Relaxed structures: Fm-3m NaI(100) on R-3m Ca2AsI(10-14)

2 cells of NaI(100) on 1 of Ca2AsI(10-14), with [011] along [1-210]; the film is strained by −0.7% and −3.1% in the plane and +1.1% along its normal. The learned potential PET-MAD placed the film on the substrate, for up to three pairs of terminations. DFT then relaxed up to 6 Å on each side of the interface, with the rest of the substrate held and the rest of the film rigid, and the same atoms of each slab alone.

The interface (6 As, 12 Ca, 18 I and 12 Na atoms), relaxed in r2SCAN+rVV10:
48
Lattice="4.372 0 0 0 8.961 0 0 0 48" pbc="T T F"
I 2.186 2.826 6.532
Ca 4.368 5.431 6.568
As 2.182 7.234 6.597
Ca 4.366 0.179 6.844
Ca 2.181 7.485 9.507
As 4.37 0.432 9.728
I 4.372 4.909 9.773
Ca 2.186 2.34 9.928
Ca 0 0.659 12.615
As 2.186 2.562 12.844
I 2.186 7.042 12.844
Ca 0 4.465 13.074
Ca 2.186 2.792 15.743
I 0 0.214 15.973
As 0 4.695 15.973
Ca 2.186 6.598 16.203
Ca 4.37 4.922 18.87
I 2.184 2.34 19.041
As 2.184 6.813 19.105
Ca 4.37 8.709 19.312
Ca 2.183 7.08 22.024
As 4.369 0.043 22.193
I 4.368 4.432 22.191
Ca 2.182 1.873 22.278
Na 4.365 8.923 25.107
I 2.178 6.657 25.33
I 2.178 2.266 25.434
Na 4.364 4.477 25.463
I 4.358 8.93 28.529
Na 2.171 2.193 28.644
I 4.358 4.456 28.618
Na 2.172 6.71 28.591
I 2.17 2.209 31.819
Na 4.356 4.449 31.819
I 2.17 6.69 31.819
Na 4.356 8.93 31.819
Na 2.17 2.209 35.044
I 4.356 4.449 35.044
Na 2.17 6.69 35.044
I 4.356 8.93 35.044
I 2.173 2.209 38.223
I 2.173 6.69 38.223
Na 4.364 4.452 38.295
Na 4.364 8.932 38.295
Na 2.179 2.209 41.338
Na 2.179 6.689 41.338
I 4.363 4.448 41.533
I 4.363 8.929 41.533

The strained slab of Fm-3m NaI(100) alone (12 I and 12 Na atoms), relaxed in r2SCAN+rVV10:
24
Lattice="4.372 0 0 0 8.961 0 0 0 30.24" pbc="T T F"
I 2.173 2.206 7.021
I 2.169 6.687 7.02
Na 4.365 4.452 7.214
Na 4.367 8.931 7.219
Na 2.158 2.205 10.245
I 4.348 4.447 10.329
Na 2.162 6.689 10.258
I 4.346 8.928 10.328
I 2.159 2.206 13.506
Na 4.345 4.447 13.506
I 2.159 6.687 13.506
Na 4.345 8.927 13.506
Na 2.159 2.206 16.73
I 4.345 4.447 16.73
Na 2.159 6.687 16.73
I 4.345 8.927 16.73
I 2.162 2.206 19.909
I 2.162 6.687 19.909
Na 4.354 4.449 19.981
Na 4.354 8.93 19.981
Na 2.168 2.206 23.024
Na 2.168 6.686 23.024
I 4.352 4.445 23.22
I 4.352 8.926 23.22
